Relaxed point defects in Ca3Si2O7 (P21/c)

Each is one defect in a periodic cell, named by the atoms that it adds and removes. Nearby atoms may have rearranged, and its site needn't be the most stable one. Unless it was free, the lattice is the bulk crystal's, which may come from another functional.

V in place of one Si atom (Ca24O56Si15V, charge -3, atomic moments summing to 2.9 μB), loosely relaxed in r2SCAN:
96
Lattice="5.2063 0 -9.1866 7.8582 -8.89 0.0058 -7.8582 -8.89 -0.0058" pbc="T T T"
Ca 7.434 -3.872 -9.124
Ca 7.663 -12.802 -8.88
O 5.122 -14.98 -8.566
O 5.285 -5.894 -8.554
Si 4.59 -11.51 -8.409
O 0.478 -8.07 -8.384
O 8.293 -7.857 -8.399
O 4.581 -9.878 -8.318
Si 4.646 -2.532 -8.345
O 4.461 -0.93 -8.261
O 1.265 -5.479 -7.9
O 9.06 -5.275 -7.893
O 3.3 -3.276 -7.919
O 3.161 -12.007 -7.817
O 5.799 -12.313 -7.699
Ca 2.191 -9.761 -7.693
Ca 9.903 -9.675 -7.675
Ca -1.912 -8.22 -7.653
O 0.374 -11.186 -7.565
O 8.436 -11.221 -7.56
Ca 6.034 -8.237 -7.593
Si 0.763 -6.892 -7.318
Si 8.604 -6.709 -7.317
O 5.786 -3.069 -7.244
Si -0.79 -11.241 -6.446
O 1.995 -7.582 -6.409
O 9.821 -7.455 -6.415
V 6.84 -11.224 -6.261
O -0.496 -6.89 -6.31
O 7.402 -6.542 -6.258
Ca 1.77 -3.75 -6.174
Ca 5.684 -14.116 -6.104
Ca 1.831 -12.647 -6.117
Ca 5.592 -5.232 -6.065
O -1.21 -9.789 -5.889
O 6.921 -9.331 -5.88
O 4.545 -7.652 -5.874
O -3.321 -7.638 -5.924
O 3.29 -14.235 -5.468
O 3.297 -5.386 -5.478
O -0.331 -4.116 -5.549
Si 3.186 -15.836 -5.405
O -0.461 -12.39 -5.374
Si 3.169 -6.997 -5.374
O 2.197 -10.295 -5.272
O 2.643 -1.431 -5.22
Ca 0.382 -8.421 -4.681
Ca 5.088 -9.508 -4.57
Ca 8.227 -8.182 -4.62
Ca -3.068 -9.413 -4.543
O 2.771 -16.297 -3.892
O 2.673 -7.395 -3.872
O -2.264 -5.407 -3.775
O 5.652 -5.347 -3.779
Si 2.035 -1.862 -3.773
O 1.86 -12.412 -3.663
Si 1.99 -10.803 -3.745
O 1.887 -3.465 -3.676
Ca -0.508 -3.68 -3.427
O 8.522 -10.053 -3.328
O -1.462 -8.011 -3.285
O 6.381 -7.978 -3.211
Ca -0.501 -12.495 -3.094
O 0.65 -10.147 -3.143
Ca 3.332 -5.087 -3.054
Ca 3.358 -13.986 -3.005
O -2.259 -11.002 -3.035
O 5.781 -11.001 -2.821
O 3.277 -10.288 -2.82
O -4.692 -10.223 -2.657
Si -1.871 -6.553 -2.731
Si 5.984 -6.509 -2.709
O -0.542 -14.717 -1.955
Si -3.396 -10.96 -1.886
Si 4.494 -10.955 -1.857
O -0.584 -5.831 -1.918
O -3.037 -6.617 -1.607
O 4.794 -6.514 -1.616
Ca -0.796 -9.563 -1.511
Ca 7.144 -9.601 -1.544
Ca -4.782 -8.085 -1.455
Ca 3.084 -8.06 -1.483
O -3.815 -12.416 -1.338
O 4.096 -12.429 -1.334
O 1.97 -5.682 -1.298
O 1.964 -14.563 -1.204
O 0.776 -16.878 -0.968
O 0.731 -7.964 -0.924
Si 0.569 -15.273 -0.833
O -0.597 -11.927 -0.813
O -3.05 -9.809 -0.812
O 4.723 -9.753 -0.809
Si 0.587 -6.36 -0.846
O 0.033 -2.938 -0.617
Ca -2.194 -13.798 -0.099
Ca -2.167 -5.014 -0.098

V in place of one Si atom (Ca24O56Si15V, charge -2, atomic moments summing to 2.2 μB), loosely relaxed in r2SCAN:
96
Lattice="5.2063 0 -9.1866 7.8582 -8.89 0.0058 -7.8582 -8.89 -0.0058" pbc="T T T"
Ca 7.445 -3.888 -9.117
Ca 7.625 -12.823 -8.97
O 5.175 -14.936 -8.57
O 5.288 -5.895 -8.545
Si 4.589 -11.501 -8.408
O 0.45 -8.046 -8.372
O 8.283 -7.913 -8.374
Si 4.649 -2.537 -8.369
O 4.577 -9.874 -8.306
O 4.488 -0.931 -8.289
O 1.232 -5.442 -7.89
O 9.045 -5.306 -7.887
O 3.294 -3.246 -7.901
O 3.181 -12.03 -7.805
O 5.829 -12.239 -7.657
Ca 2.192 -9.758 -7.693
Ca 9.977 -9.698 -7.699
Ca -1.91 -8.205 -7.652
O 8.44 -11.253 -7.579
O 0.399 -11.196 -7.559
Ca 5.983 -8.2 -7.61
Si 0.753 -6.868 -7.314
Si 8.603 -6.746 -7.314
O 5.811 -3.075 -7.295
Si -0.786 -11.243 -6.461
O 1.994 -7.562 -6.421
O 9.827 -7.481 -6.417
V 6.95 -11.171 -6.35
O -0.488 -6.827 -6.282
O 7.394 -6.61 -6.251
Ca 1.801 -3.774 -6.164
Ca 5.685 -14.071 -6.072
Ca 1.831 -12.66 -6.115
Ca 5.611 -5.229 -6.054
O -1.207 -9.79 -5.908
O -3.319 -7.656 -5.927
O 4.545 -7.642 -5.883
O 6.824 -9.401 -5.84
O 3.304 -14.247 -5.479
O 3.299 -5.381 -5.478
O -0.357 -3.936 -5.472
Si 3.191 -15.849 -5.407
O -0.475 -12.403 -5.392
Si 3.169 -6.989 -5.381
O 2.251 -10.291 -5.263
O 2.605 -1.453 -5.234
Ca 0.378 -8.419 -4.679
Ca 4.964 -9.49 -4.551
Ca 8.224 -8.192 -4.602
Ca -3.061 -9.423 -4.539
O 2.76 -16.307 -3.897
O 2.691 -7.412 -3.88
O -2.236 -5.386 -3.769
O 5.645 -5.35 -3.777
Si 2.032 -1.881 -3.769
O 1.863 -12.413 -3.669
Si 1.983 -10.804 -3.745
O 1.888 -3.484 -3.662
O 8.502 -10.086 -3.345
O -1.46 -8.004 -3.286
Ca -0.49 -3.661 -3.299
O 0.63 -10.153 -3.167
O 6.362 -7.984 -3.231
Ca -0.5 -12.499 -3.113
Ca 3.366 -13.993 -3.023
O -2.257 -11.005 -3.018
Ca 3.348 -5.096 -3.044
O 5.751 -10.989 -2.866
O 3.247 -10.285 -2.787
O -4.698 -10.227 -2.664
Si -1.865 -6.548 -2.728
Si 5.98 -6.513 -2.711
O -0.549 -14.718 -1.957
Si -3.404 -10.962 -1.878
Si 4.489 -10.958 -1.863
O -0.577 -5.828 -1.911
Ca 7.128 -9.584 -1.553
O -3.036 -6.604 -1.609
O 4.798 -6.528 -1.609
Ca -0.797 -9.563 -1.515
Ca -4.778 -8.076 -1.452
Ca 3.08 -8.064 -1.46
O -3.813 -12.42 -1.329
O 4.108 -12.434 -1.338
O 1.976 -5.694 -1.294
O 1.972 -14.573 -1.24
O 0.766 -16.877 -0.978
Si 0.576 -15.272 -0.851
O 0.727 -7.966 -0.916
O -0.528 -11.936 -0.803
O -3.059 -9.807 -0.808
O 4.748 -9.767 -0.808
Si 0.588 -6.362 -0.839
O -0.028 -2.973 -0.659
Ca -2.184 -13.808 -0.085
Ca -2.172 -5.002 -0.089

Hg in place of one Si atom (Ca24HgO56Si15, charge -2), relaxed in r2SCAN:
96
Lattice="5.2063 0 -9.1866 7.8582 -8.89 0.0058 -7.8582 -8.89 -0.0058" pbc="T T T"
Ca 7.482 -3.88 -9.132
Ca 7.61 -12.742 -8.892
O 5.107 -14.992 -8.568
O 5.269 -5.937 -8.579
Si 4.604 -11.51 -8.392
O 0.483 -8.073 -8.372
O 8.287 -7.89 -8.39
Si 4.678 -2.59 -8.412
O 4.598 -9.879 -8.295
O 4.486 -0.99 -8.312
O 1.212 -5.461 -7.87
O 9.053 -5.289 -7.908
O 3.396 -3.38 -7.897
O 3.15 -11.985 -7.834
O 8.589 -11.249 -7.651
Ca 2.224 -9.744 -7.706
Ca 9.985 -9.652 -7.732
Ca -1.94 -8.246 -7.68
Ca 5.989 -8.205 -7.655
O 5.75 -12.307 -7.592
O 0.437 -11.172 -7.546
O 5.879 -3.099 -7.365
Si 0.721 -6.884 -7.311
Si 8.592 -6.72 -7.327
Si -0.772 -11.248 -6.481
O 9.797 -7.458 -6.41
O 1.922 -7.549 -6.338
O -0.559 -6.892 -6.33
O 7.379 -6.549 -6.278
Ca 1.837 -3.74 -6.199
Ca 5.674 -14.164 -6.103
Ca 1.829 -12.656 -6.133
Ca 5.566 -5.221 -6.088
O 4.502 -7.561 -5.99
Hg 7.084 -11.164 -5.859
O -1.231 -9.806 -5.929
O -3.351 -7.664 -5.933
O 6.649 -9.203 -5.785
O 3.31 -14.233 -5.502
Si 3.169 -15.834 -5.409
O -0.469 -12.395 -5.398
Si 3.151 -6.957 -5.382
O 3.255 -5.351 -5.423
O -0.283 -4.211 -5.369
O 2.425 -10.331 -5.247
O 2.656 -1.475 -5.23
Ca 0.305 -8.418 -4.706
Ca -3.072 -9.439 -4.558
Ca 8.175 -8.104 -4.592
Ca 4.842 -9.301 -4.5
O 2.72 -16.263 -3.897
O 2.836 -7.467 -3.867
Si 2.011 -10.814 -3.75
O -2.297 -5.403 -3.769
O 5.647 -5.339 -3.786
Si 2.044 -1.847 -3.767
O 1.866 -12.42 -3.674
O 1.879 -3.441 -3.607
O 8.528 -10.005 -3.372
O 0.63 -10.153 -3.254
O -1.489 -8.02 -3.306
O 6.315 -7.961 -3.198
Ca -0.443 -3.747 -3.174
Ca -0.496 -12.496 -3.12
Ca 3.33 -14.009 -2.985
O -2.247 -11.002 -3.034
O 5.711 -11.025 -2.97
Ca 3.355 -5.061 -3.038
O 3.212 -10.294 -2.721
O -4.68 -10.197 -2.66
Si -1.904 -6.569 -2.744
Si 5.966 -6.479 -2.692
O -0.535 -14.711 -1.969
Si 4.506 -10.981 -1.886
Si -3.384 -10.944 -1.886
O -0.602 -5.859 -1.937
Ca 7.128 -9.596 -1.59
O -3.057 -6.641 -1.612
O 4.793 -6.471 -1.585
Ca -0.767 -9.586 -1.53
Ca 3.106 -8.057 -1.469
Ca -4.792 -8.092 -1.444
O 4.136 -12.451 -1.338
O -3.797 -12.4 -1.337
O 1.951 -5.669 -1.325
O 1.961 -14.56 -1.176
O 0.759 -16.88 -0.985
O 0.75 -7.974 -0.972
O 4.821 -9.771 -0.863
Si 0.581 -6.373 -0.872
Si 0.563 -15.274 -0.834
O -0.506 -11.916 -0.801
O -3.025 -9.795 -0.817
O -0.009 -2.979 -0.723
Ca -2.169 -13.793 -0.072
Ca -2.219 -5.068 -0.085

Hg in place of one Si atom (Ca24HgO56Si15), relaxed in r2SCAN:
96
Lattice="5.2063 0 -9.1866 7.8582 -8.89 0.0058 -7.8582 -8.89 -0.0058" pbc="T T T"
Ca 7.535 -13.037 -9.08
Ca 7.399 -3.948 -9.102
O 5.59 -14.746 -8.495
Si 4.585 -11.363 -8.471
O 5.369 -5.871 -8.534
O 0.496 -8.007 -8.383
O 8.315 -7.948 -8.355
O 7.127 -10.909 -8.327
O 4.405 -9.772 -8.338
Si 4.548 -2.532 -8.332
O 4.447 -0.919 -8.263
O 1.23 -5.403 -7.853
O 9.059 -5.308 -7.924
O 3.123 -3.145 -7.873
O 6.051 -11.83 -7.774
O 3.422 -12.117 -7.66
Ca 2.119 -9.717 -7.713
Ca 10.009 -9.631 -7.697
Ca -1.824 -8.264 -7.658
Ca 6.045 -8.339 -7.664
O 0.364 -11.235 -7.586
Si 0.783 -6.853 -7.294
Si 8.652 -6.751 -7.325
O 5.725 -3.079 -7.284
Si -0.821 -11.279 -6.479
O 9.927 -7.488 -6.504
O 2.034 -7.534 -6.41
O -0.441 -6.881 -6.245
O 7.518 -6.595 -6.195
Ca 5.726 -14.235 -6.08
Ca 1.822 -12.684 -6.122
Ca 1.923 -3.869 -6.051
O -3.24 -7.622 -5.967
O 4.615 -7.573 -5.971
Ca 5.694 -5.3 -6.023
O -1.201 -9.817 -5.919
O 6.712 -9.209 -5.693
Hg 7.17 -11.112 -5.612
Si 3.243 -15.854 -5.454
O 3.356 -14.25 -5.498
O -0.492 -12.44 -5.42
Si 3.241 -6.989 -5.404
O 3.355 -5.378 -5.409
O -0.259 -4.156 -5.45
O 2.298 -10.308 -5.267
O 2.428 -1.495 -5.323
Ca 0.39 -8.459 -4.697
Ca -3.035 -9.399 -4.546
Ca 8.253 -8.08 -4.513
Ca 4.849 -9.233 -4.403
O 2.804 -16.353 -3.965
O 2.898 -7.52 -3.902
Si 1.99 -10.827 -3.755
O -2.197 -5.381 -3.767
Si 2.001 -1.864 -3.783
O 1.871 -12.437 -3.699
O 5.71 -5.356 -3.71
O 1.877 -3.47 -3.635
O 8.511 -10.042 -3.279
O -1.462 -8.008 -3.313
O 0.629 -10.178 -3.196
Ca 3.4 -14.005 -3.085
Ca -0.501 -12.489 -3.131
O 6.373 -7.963 -3.117
Ca -0.426 -3.788 -3.078
O -2.254 -11.01 -3.041
Ca 3.387 -5.093 -3.012
O 5.715 -11.05 -2.936
O 3.238 -10.316 -2.773
O -4.659 -10.206 -2.776
Si -1.869 -6.563 -2.728
Si 5.972 -6.497 -2.603
Si -3.414 -10.953 -1.918
Si 4.477 -11.019 -1.88
O -0.597 -5.865 -1.873
O -0.611 -14.708 -1.76
Ca -0.818 -9.527 -1.566
O -3.043 -6.612 -1.618
O 4.751 -6.508 -1.552
Ca 7.092 -9.598 -1.531
Ca -4.774 -8.088 -1.482
O 1.992 -14.677 -1.433
Ca 3.065 -8.1 -1.448
O 1.957 -5.698 -1.353
O 4.098 -12.486 -1.322
O -3.844 -12.393 -1.329
O 0.721 -16.891 -0.878
O 0.742 -7.983 -0.914
Si 0.633 -15.281 -0.821
O -0.59 -11.883 -0.817
O 4.744 -9.85 -0.794
O -3.104 -9.803 -0.837
Si 0.602 -6.382 -0.828
O -0.208 -3.03 -0.633
Ca -2.223 -13.706 -0.115
Ca -2.165 -5.004 -0.085

Hg in place of one Si atom (Ca24HgO56Si15, charge +2, atomic moments summing to 1.7 μB), loosely relaxed in r2SCAN:
96
Lattice="5.2063 0 -9.1866 7.8582 -8.89 0.0058 -7.8582 -8.89 -0.0058" pbc="T T T"
Ca 7.5 -3.929 -9.069
Ca 7.691 -13.087 -8.912
O 5.1 -15.058 -8.7
O 5.309 -5.789 -8.643
Si 4.675 -11.666 -8.397
Si 4.734 -2.555 -8.439
O 4.587 -0.951 -8.379
O 4.997 -10 -8.304
O 0.532 -8.022 -8.324
O 8.133 -7.944 -8.29
Hg 7.123 -10.269 -8.169
O 3.42 -3.265 -7.876
O 1.372 -5.442 -7.796
O 8.954 -5.381 -7.758
O 3.245 -11.953 -7.721
Ca -1.838 -8.247 -7.73
Ca 5.735 -7.815 -7.721
O 5.859 -12.482 -7.639
O 8.704 -11.311 -7.59
Ca 2.191 -9.747 -7.633
Ca 10.27 -9.657 -7.584
O 0.503 -11.197 -7.495
O 5.932 -3.06 -7.405
Si 0.786 -6.843 -7.259
Si 8.496 -6.817 -7.182
Si -0.743 -11.22 -6.472
Ca 5.454 -14.279 -6.251
O 9.7 -7.566 -6.285
O -0.531 -6.675 -6.338
O 1.897 -7.556 -6.235
Ca 2.04 -3.735 -6.186
Ca 1.82 -12.654 -6.059
O 7.254 -6.762 -6.135
O 4.461 -16.59 -6.039
O 4.441 -7.816 -5.974
Ca 5.66 -5.078 -5.982
O -1.186 -9.763 -5.947
O 3.252 -14.306 -5.489
O 6.536 -10.447 -5.492
O 3.365 -5.419 -5.457
Si 3.151 -15.911 -5.403
O -0.505 -12.385 -5.383
O 6.645 -11.663 -5.365
Si 3.191 -7.016 -5.343
O 2.724 -1.529 -5.23
O 2.451 -10.332 -5.128
Ca 0.316 -8.429 -4.678
Ca -3.027 -9.426 -4.545
Ca 4.572 -9.351 -4.297
Ca 8.336 -7.893 -4.204
O 2.831 -16.347 -3.866
O -2.122 -5.289 -3.918
O 2.934 -7.482 -3.807
O 5.607 -5.328 -3.751
O 1.73 -3.498 -3.792
Si 2.013 -1.881 -3.804
Si 1.962 -10.843 -3.658
O 1.84 -12.45 -3.623
O 8.457 -10.05 -3.493
O -1.478 -7.954 -3.358
O 6.226 -8.014 -3.296
O 0.562 -10.183 -3.232
Ca -0.539 -12.51 -3.098
Ca 3.388 -13.989 -3.019
O -2.291 -10.985 -2.998
Ca 3.363 -5.026 -3.039
Ca -0.476 -3.576 -3.012
O 5.604 -10.986 -2.882
Si -1.826 -6.467 -2.843
Si 5.958 -6.521 -2.727
O -4.781 -10.31 -2.599
O 3.107 -10.302 -2.559
O -0.415 -14.859 -2.178
O -0.524 -5.762 -2.028
Si -3.423 -10.967 -1.841
Si 4.431 -10.971 -1.753
O -2.986 -6.499 -1.713
Ca -0.817 -9.568 -1.581
Ca 7.068 -9.559 -1.58
O 4.876 -6.514 -1.535
Ca -4.67 -8.069 -1.424
Ca 3.107 -7.99 -1.41
O -3.791 -12.434 -1.278
O 2.025 -5.695 -1.334
O 2.02 -14.664 -1.233
O 4.114 -12.467 -1.249
O 0.836 -16.961 -1.11
Si 0.593 -15.363 -0.947
O 0.662 -7.918 -0.938
Si 0.599 -6.302 -0.939
O -0.57 -12.017 -0.789
O -3.029 -9.809 -0.769
O -0.068 -3.007 -0.764
O 4.76 -9.773 -0.719
Ca -2.136 -4.986 -0.118
Ca -2.262 -13.847 -0.015

Hg in place of one Si atom (Ca24HgO56Si15, charge +4), loosely relaxed in r2SCAN:
96
Lattice="5.2063 0 -9.1866 7.8582 -8.89 0.0058 -7.8582 -8.89 -0.0058" pbc="T T T"
Ca 7.46 -3.979 -9.095
O 5.34 -14.908 -8.585
O 5.298 -5.911 -8.524
Si 4.72 -2.556 -8.479
O 0.472 -7.895 -8.39
O 8.258 -7.875 -8.426
O 4.616 -0.946 -8.421
Si 4.782 -11.506 -8.125
O 4.463 -9.919 -8.06
O 3.275 -3.171 -8.104
O 9.047 -5.371 -7.909
O 1.067 -5.248 -7.84
Ca 2.095 -9.661 -7.708
Ca 10.358 -9.563 -7.729
Ca -1.809 -8.265 -7.708
Ca 5.784 -8.133 -7.7
O 3.533 -12.366 -7.589
O 0.481 -11.277 -7.563
O 7.897 -9.464 -7.621
O 5.83 -3.093 -7.37
Si 0.673 -6.731 -7.29
O 6.132 -12.013 -7.194
Si 8.612 -6.746 -7.248
Si -0.749 -11.284 -6.509
O 9.797 -7.582 -6.454
O 7.455 -9.283 -6.361
O 1.946 -7.392 -6.41
O -0.566 -6.74 -6.263
Ca 2.131 -3.816 -6.338
Ca 5.418 -14.298 -6.237
O 7.387 -6.683 -6.225
Ca 1.86 -12.686 -6.099
O -1.138 -9.813 -5.974
O -3.365 -7.768 -6.026
Ca 5.665 -5.204 -6.039
O 4.527 -7.613 -5.941
Si 3.158 -16.014 -5.405
O 3.218 -14.408 -5.406
O -0.493 -12.455 -5.432
Si 3.175 -6.92 -5.413
O 3.368 -5.32 -5.421
O 2.563 -1.645 -5.435
Hg 6.809 -11.286 -5.283
O 2.388 -10.272 -5.213
Ca 0.341 -8.383 -4.694
O 0.596 -4.018 -4.656
Ca -2.925 -9.485 -4.553
Ca 4.486 -9.242 -4.407
Ca 8.255 -7.918 -4.426
Si 1.948 -1.842 -3.965
O 2.725 -16.58 -3.945
O 2.825 -7.469 -3.913
O -2.133 -5.357 -3.865
O 5.638 -5.379 -3.767
O 1.85 -12.421 -3.695
Si 1.937 -10.815 -3.739
O 8.318 -10.136 -3.712
O 1.676 -3.526 -3.736
O -1.501 -8.043 -3.328
O 6.268 -8.02 -3.282
Ca -0.503 -12.543 -3.171
O 0.566 -10.163 -3.228
Ca 3.361 -13.997 -3.076
O 5.651 -11.041 -3.059
O -2.266 -11.058 -2.953
Ca 3.38 -5.136 -3.003
O -4.837 -10.426 -2.779
Si -1.919 -6.581 -2.815
O 3.154 -10.288 -2.693
Si 5.912 -6.55 -2.697
Ca -0.57 -3.864 -2.731
O -0.624 -14.765 -1.919
Si -3.486 -11.019 -1.894
Si 4.448 -11 -1.9
O -3.154 -6.583 -1.772
O -0.716 -5.933 -1.82
Ca 7.092 -9.569 -1.63
Ca 2.97 -8.078 -1.557
O 4.729 -6.578 -1.598
Ca -0.812 -9.651 -1.487
Ca -4.779 -8.109 -1.484
O 1.943 -14.611 -1.391
O 1.873 -5.72 -1.384
O -3.838 -12.48 -1.32
O 4.093 -12.465 -1.338
O 0.75 -16.916 -1.089
Si 0.582 -15.318 -0.91
O 0.675 -8.014 -0.872
O -3.19 -9.835 -0.841
O 4.816 -9.844 -0.836
Si 0.528 -6.404 -0.829
O 0.047 -2.98 -0.766
O -0.037 -11.913 -0.481
Ca -2.152 -13.836 -0.09
Ca -2.345 -5.139 -0.107
Ca 2.126 -12.886 -0.003

Hg in place of one Si atom (Ca24HgO56Si15, charge -1, atomic moments summing to 0.8 μB), relaxed in r2SCAN:
96
Lattice="5.2063 0 -9.1866 7.8582 -8.89 0.0058 -7.8582 -8.89 -0.0058" pbc="T T T"
Ca 7.473 -3.896 -9.122
Ca 7.532 -12.849 -8.94
O 5.17 -14.963 -8.569
O 5.272 -5.919 -8.582
Si 4.615 -11.499 -8.382
O 0.496 -8.051 -8.362
O 8.3 -7.919 -8.381
Si 4.641 -2.566 -8.417
O 4.585 -9.869 -8.299
O 4.486 -0.961 -8.321
O 1.211 -5.436 -7.86
O 9.052 -5.303 -7.912
O 3.301 -3.287 -7.92
O 3.17 -11.996 -7.823
Ca 2.213 -9.75 -7.707
Ca 10.064 -9.584 -7.701
Ca -1.908 -8.246 -7.68
Ca 5.975 -8.192 -7.67
O 5.786 -12.254 -7.565
O 8.556 -11.251 -7.626
O 0.413 -11.184 -7.551
O 5.83 -3.092 -7.368
Si 0.731 -6.866 -7.297
Si 8.597 -6.734 -7.33
Si -0.799 -11.254 -6.488
O 9.809 -7.47 -6.417
O 1.93 -7.527 -6.324
O -0.55 -6.867 -6.315
O 7.391 -6.571 -6.273
Ca 5.653 -14.168 -6.123
Ca 1.819 -12.658 -6.136
Ca 5.606 -5.223 -6.067
Ca 1.889 -3.78 -6.146
O 4.519 -7.567 -6.002
O -1.24 -9.807 -5.933
O -3.347 -7.664 -5.948
Hg 7.118 -11.14 -5.828
O 6.662 -9.22 -5.802
O 3.312 -14.237 -5.505
Si 3.175 -15.838 -5.414
O -0.5 -12.408 -5.411
Si 3.177 -6.957 -5.381
O 3.293 -5.352 -5.418
O -0.275 -4.162 -5.407
O 2.632 -1.48 -5.253
O 2.425 -10.32 -5.242
Ca 0.3 -8.428 -4.712
Ca 8.185 -8.089 -4.575
Ca -3.067 -9.432 -4.55
Ca 4.798 -9.282 -4.49
O 2.726 -16.277 -3.906
O 2.893 -7.478 -3.865
O -2.265 -5.388 -3.787
O 5.654 -5.346 -3.774
Si 2.038 -1.855 -3.779
O 1.863 -12.421 -3.681
Si 2.005 -10.813 -3.75
O 1.884 -3.455 -3.633
O 8.5 -10.042 -3.397
O 0.621 -10.158 -3.256
O -1.491 -8.016 -3.31
O 6.311 -7.974 -3.202
Ca -0.5 -12.494 -3.122
Ca -0.427 -3.752 -3.134
Ca 3.342 -14.006 -3.01
O -2.257 -11.004 -3.027
O 5.686 -11.045 -2.983
Ca 3.375 -5.062 -3.023
Si -1.897 -6.559 -2.756
O 3.204 -10.291 -2.713
O -4.697 -10.204 -2.671
Si 5.968 -6.491 -2.685
O -0.528 -14.728 -1.969
Si 4.488 -10.992 -1.882
Si -3.399 -10.944 -1.885
O -0.597 -5.856 -1.941
Ca 7.117 -9.596 -1.599
O -3.056 -6.613 -1.628
O 4.803 -6.485 -1.57
Ca -0.774 -9.585 -1.531
Ca 3.1 -8.056 -1.465
Ca -4.774 -8.088 -1.44
O -3.806 -12.398 -1.327
O 4.096 -12.448 -1.307
O 1.954 -5.674 -1.331
O 1.975 -14.593 -1.211
O 0.761 -16.899 -0.986
O 0.746 -7.972 -0.962
Si 0.581 -6.37 -0.874
Si 0.574 -15.294 -0.849
O -0.469 -11.931 -0.783
O -3.041 -9.79 -0.82
O 4.812 -9.806 -0.831
O -0.072 -2.988 -0.727
Ca -2.165 -13.786 -0.076
Ca -2.213 -5.059 -0.086

Hg in place of one Si atom (Ca24HgO56Si15, charge +1, atomic moments summing to 0.8 μB), loosely relaxed in r2SCAN:
96
Lattice="5.2063 0 -9.1866 7.8582 -8.89 0.0058 -7.8582 -8.89 -0.0058" pbc="T T T"
Ca 7.352 -3.907 -9.153
Ca 7.486 -12.833 -9.049
O 7.868 -7.813 -8.656
O 5.213 -5.888 -8.671
O 5.55 -14.853 -8.373
Si 4.607 -11.507 -8.303
O 4.459 -9.898 -8.263
O 0.522 -7.974 -8.293
Si 4.656 -2.463 -8.343
O 4.506 -0.853 -8.223
O 9.046 -5.402 -7.912
O 1.22 -5.322 -7.921
O 3.255 -3.143 -7.937
Ca 9.986 -9.837 -7.839
O 3.296 -12.221 -7.685
Ca 2.15 -9.742 -7.671
Ca -1.658 -8.292 -7.655
Ca 5.775 -8.133 -7.708
O 0.426 -11.294 -7.574
O 8.306 -11.231 -7.531
Si 8.378 -6.824 -7.517
O 5.874 -11.996 -7.343
Si 0.965 -6.786 -7.29
O 5.791 -3.036 -7.261
O 9.431 -7.847 -6.739
O 2.349 -7.478 -6.685
Si -0.749 -11.272 -6.459
Si 7.089 -11.232 -6.469
O 7.241 -6.663 -6.388
Hg 3.421 -16.259 -6.291
Ca 1.706 -12.765 -6.19
Ca 6.044 -14.194 -6.059
Ca 1.891 -3.767 -6.147
O 6.633 -9.776 -5.969
O -0.045 -6.694 -6.042
Ca 5.66 -5.182 -5.956
O -1.054 -9.8 -5.902
O 4.721 -7.568 -5.739
O -2.594 -7.46 -5.747
O 3.371 -5.334 -5.46
O -0.465 -12.433 -5.379
O 7.434 -12.38 -5.386
Si 3.276 -6.952 -5.418
O 2.298 -10.229 -5.322
O 2.661 -1.317 -5.298
Ca 8.082 -8.248 -4.789
Ca 0.467 -8.383 -4.552
Ca -2.851 -9.454 -4.536
Ca 4.907 -9.424 -4.492
O 1.755 -15.255 -4.187
O 2.662 -7.429 -3.989
O 2.037 -12.452 -3.888
O -2.372 -5.381 -3.873
Si 2.041 -10.835 -3.843
O 1.987 -3.391 -3.764
Si 2.087 -1.777 -3.84
O 5.785 -5.31 -3.685
O 2.277 -16.374 -3.624
O 8.516 -10.069 -3.396
O -1.472 -7.998 -3.267
O 0.673 -10.299 -3.182
O 6.381 -7.981 -3.222
Ca -0.401 -12.55 -3.078
Ca 3.369 -5.052 -3.064
Ca -0.316 -3.538 -3.122
Ca 3.374 -13.972 -2.911
O -2.193 -11.043 -2.947
O 5.757 -11.024 -2.92
O 3.282 -10.289 -2.872
Si -1.916 -6.514 -2.806
O -4.628 -10.132 -2.739
Si 5.979 -6.531 -2.647
O -0.656 -5.711 -2.033
Si -3.416 -10.937 -1.888
Si 4.498 -10.948 -1.909
O -0.667 -14.799 -1.664
O -3.075 -6.565 -1.664
O 4.693 -6.541 -1.669
Ca 7.16 -9.517 -1.569
Ca 2.971 -8.067 -1.628
Ca -0.796 -9.612 -1.53
O 1.874 -5.603 -1.435
O 1.93 -14.531 -1.304
O -3.875 -12.379 -1.332
O 4.05 -12.378 -1.31
Ca -4.714 -8.102 -1.33
O 0.588 -7.917 -1.153
Si 0.51 -6.321 -0.979
O 4.755 -9.731 -0.886
O 0.827 -16.879 -0.847
O -3.076 -9.816 -0.781
Si 0.626 -15.275 -0.733
O -0.301 -12.009 -0.635
O -0.018 -2.875 -0.644
Ca -2.31 -13.751 -0.188
Ca -2.174 -4.959 -0.123
